Relaxed structures: R-3m Sb(0001) on I41/a CaMoO4(001)

5 cells of Sb(0001) on 3 of CaMoO4(001), with [10-10] along [110]; the film is strained by +2.1% and −1.8% in the plane and −0.3% along its normal. The learned potential PET-MAD placed the film on the substrate, for up to three pairs of terminations. DFT then relaxed up to 6 Å on each side of the interface, with the rest of the substrate held and the rest of the film rigid, and the same atoms of each slab alone.

The interface (Ca21Mo21O84Sb40), relaxed in r2SCAN+rVV10:
166
Lattice="5.2092 5.2092 0 -10.4184 5.2092 0 0 0 48" pbc="T T F"
O -0.882 1.164 6.844
O -4.334 4.057 6.842
O 0.876 4.057 6.842
O -6.092 6.373 6.844
O -0.882 6.373 6.844
O -4.334 9.266 6.842
Mo -0.004 0.004 7.817
Mo -5.213 5.213 7.817
Mo -0.004 5.213 7.817
Ca -2.607 2.605 7.871
Ca 2.602 2.605 7.871
Ca -2.608 7.814 7.871
O -6.495 4.317 8.72
O -1.286 4.317 8.72
O 3.923 4.317 8.72
O -9.135 6.103 8.721
O -3.926 6.103 8.721
O 1.283 6.103 8.721
O -1.254 1.758 9.656
O -3.954 3.451 9.659
O 1.255 3.451 9.659
O -6.463 6.967 9.656
O -1.254 6.967 9.656
O -3.954 8.66 9.659
Mo -5.209 2.604 10.599
Mo 0 2.604 10.599
Ca -7.816 5.21 10.594
Ca -2.607 5.21 10.594
Ca 2.603 5.21 10.594
Mo -5.209 7.814 10.599
O 0.802 1.357 11.571
O -6.012 3.852 11.57
O -0.803 3.852 11.57
O -4.407 6.566 11.571
O 0.802 6.566 11.571
O -6.012 9.061 11.57
O -1.805 1.343 12.48
O -3.404 3.867 12.48
O 1.805 3.867 12.48
O -7.015 6.552 12.48
O -1.805 6.552 12.48
O -3.404 9.076 12.48
Ca 0 0 13.448
Mo -2.605 2.605 13.448
Mo 2.605 2.605 13.448
Ca -5.209 5.209 13.448
Ca 0 5.209 13.448
Mo -2.605 7.814 13.448
O 1.343 1.805 14.416
O -6.552 3.404 14.416
O -1.343 3.404 14.416
O -3.867 7.015 14.416
O 1.343 7.015 14.416
O -6.552 8.613 14.416
O -1.343 0.799 15.306
O -3.867 4.41 15.306
O 1.343 4.41 15.306
O -6.552 6.008 15.306
O -1.343 6.008 15.306
O -3.866 9.619 15.306
Ca -5.209 2.605 16.274
Ca 0 2.605 16.274
Mo -7.814 5.209 16.274
Mo -2.605 5.209 16.274
Mo 2.605 5.209 16.274
Ca -5.209 7.814 16.274
O -7.015 3.947 17.242
O -1.805 3.947 17.242
O 3.404 3.947 17.242
O -8.613 6.471 17.242
O -3.404 6.471 17.242
O 1.805 6.471 17.242
O -0.799 1.262 18.132
O -4.41 3.947 18.132
O 0.799 3.947 18.132
O -6.008 6.471 18.132
O -0.799 6.471 18.132
O -4.41 9.156 18.132
Mo 0 0 19.1
Ca -2.605 2.605 19.1
Ca 2.605 2.605 19.1
Mo -5.209 5.209 19.1
Mo 0 5.209 19.1
Ca -2.605 7.814 19.1
O -6.471 4.41 20.068
O -1.262 4.41 20.068
O 3.947 4.41 20.068
O -9.157 6.008 20.068
O -3.947 6.008 20.068
O 1.262 6.008 20.068
O -1.237 1.802 20.968
O -3.969 3.41 20.958
O 1.239 3.412 20.959
O -6.45 7.005 20.956
O -1.241 7.008 20.958
O -3.972 8.616 20.966
Mo -5.209 2.604 21.937
Mo 0.003 2.61 21.945
Ca -7.816 5.198 21.933
Ca -2.605 5.209 21.931
Ca 2.606 5.217 21.934
Mo -5.213 7.807 21.941
O 0.865 1.364 22.891
O -6.066 3.845 22.887
O -0.858 3.853 22.888
O -4.355 6.563 22.886
O 0.854 6.569 22.885
O -6.072 9.053 22.888
O -1.702 1.32 23.79
O -3.501 3.9 23.765
O 1.698 3.909 23.755
O -6.909 6.505 23.754
O -1.714 6.514 23.772
O -3.504 9.098 23.792
Mo -7.813 7.812 24.615
Mo -2.596 2.624 24.667
Ca -10.417 5.209 24.685
Ca -5.215 5.184 24.687
Ca 0 5.229 24.688
Mo -2.619 7.79 24.673
O 1.467 1.753 25.64
O -6.668 8.665 25.629
O -6.673 3.422 25.683
O -1.455 3.504 25.663
O -3.773 6.918 25.658
O 1.458 6.985 25.669
Sb -1.499 1.51 28.319
Sb -4.704 4.713 28.265
Sb -0.516 5.725 28.263
Sb -3.696 8.952 28.322
Sb 2.633 2.653 28.431
Sb -3.961 2.286 29.734
Sb -2.942 6.485 29.734
Sb 0.172 3.342 29.842
Sb 4.379 4.395 29.943
Sb -7.089 5.411 29.854
Sb 0.934 0.958 32.134
Sb -2.189 4.088 32.119
Sb 1.974 5.127 32.129
Sb -5.312 7.21 32.13
Sb -1.144 8.256 32.117
Sb -1.469 1.683 33.627
Sb 2.698 2.725 33.627
Sb -4.595 4.809 33.627
Sb -0.427 5.85 33.627
Sb -3.553 8.976 33.627
Sb -3.911 2.367 35.879
Sb 0.256 3.409 35.879
Sb 4.423 4.451 35.879
Sb -7.037 5.493 35.879
Sb -2.87 6.534 35.879
Sb 0.972 0.998 37.367
Sb -2.154 4.123 37.367
Sb 2.013 5.165 37.367
Sb -5.28 7.249 37.367
Sb -1.112 8.291 37.367
Sb -1.419 1.734 39.697
Sb 2.749 2.776 39.697
Sb -4.544 4.859 39.697
Sb -0.377 5.901 39.697
Sb -3.502 9.027 39.697
Sb -3.833 2.445 41.194
Sb 0.335 3.487 41.194
Sb 4.502 4.529 41.194
Sb -6.958 5.57 41.194
Sb -2.791 6.612 41.194

The strained slab of R-3m Sb(0001) alone (Sb40), relaxed in r2SCAN+rVV10:
40
Lattice="5.2092 5.2092 0 -10.4184 5.2092 0 0 0 25.92" pbc="T T F"
Sb -1.559 1.579 6.519
Sb 2.609 2.621 6.52
Sb -4.684 4.705 6.518
Sb -0.516 5.747 6.52
Sb -3.641 8.871 6.518
Sb -3.97 2.299 8.033
Sb 0.197 3.339 8.033
Sb 4.366 4.381 8.033
Sb -7.095 5.423 8.033
Sb -2.929 6.465 8.034
Sb 0.924 0.943 10.332
Sb -2.202 4.069 10.332
Sb 1.966 5.111 10.332
Sb -5.327 7.194 10.332
Sb -1.16 8.236 10.332
Sb -1.481 1.666 11.834
Sb 2.687 2.708 11.834
Sb -4.606 4.792 11.834
Sb -0.439 5.833 11.834
Sb -3.564 8.959 11.834
Sb -3.923 2.35 14.087
Sb 0.244 3.392 14.087
Sb 4.412 4.434 14.087
Sb -7.048 5.476 14.087
Sb -2.881 6.517 14.087
Sb 0.96 0.981 15.574
Sb -2.166 4.107 15.574
Sb 2.002 5.148 15.574
Sb -5.291 7.232 15.574
Sb -1.124 8.274 15.574
Sb -1.43 1.717 17.904
Sb 2.737 2.759 17.904
Sb -4.556 4.842 17.904
Sb -0.388 5.884 17.904
Sb -3.514 9.01 17.904
Sb -3.844 2.428 19.402
Sb 0.323 3.47 19.402
Sb 4.49 4.512 19.402
Sb -6.97 5.553 19.402
Sb -2.802 6.595 19.402
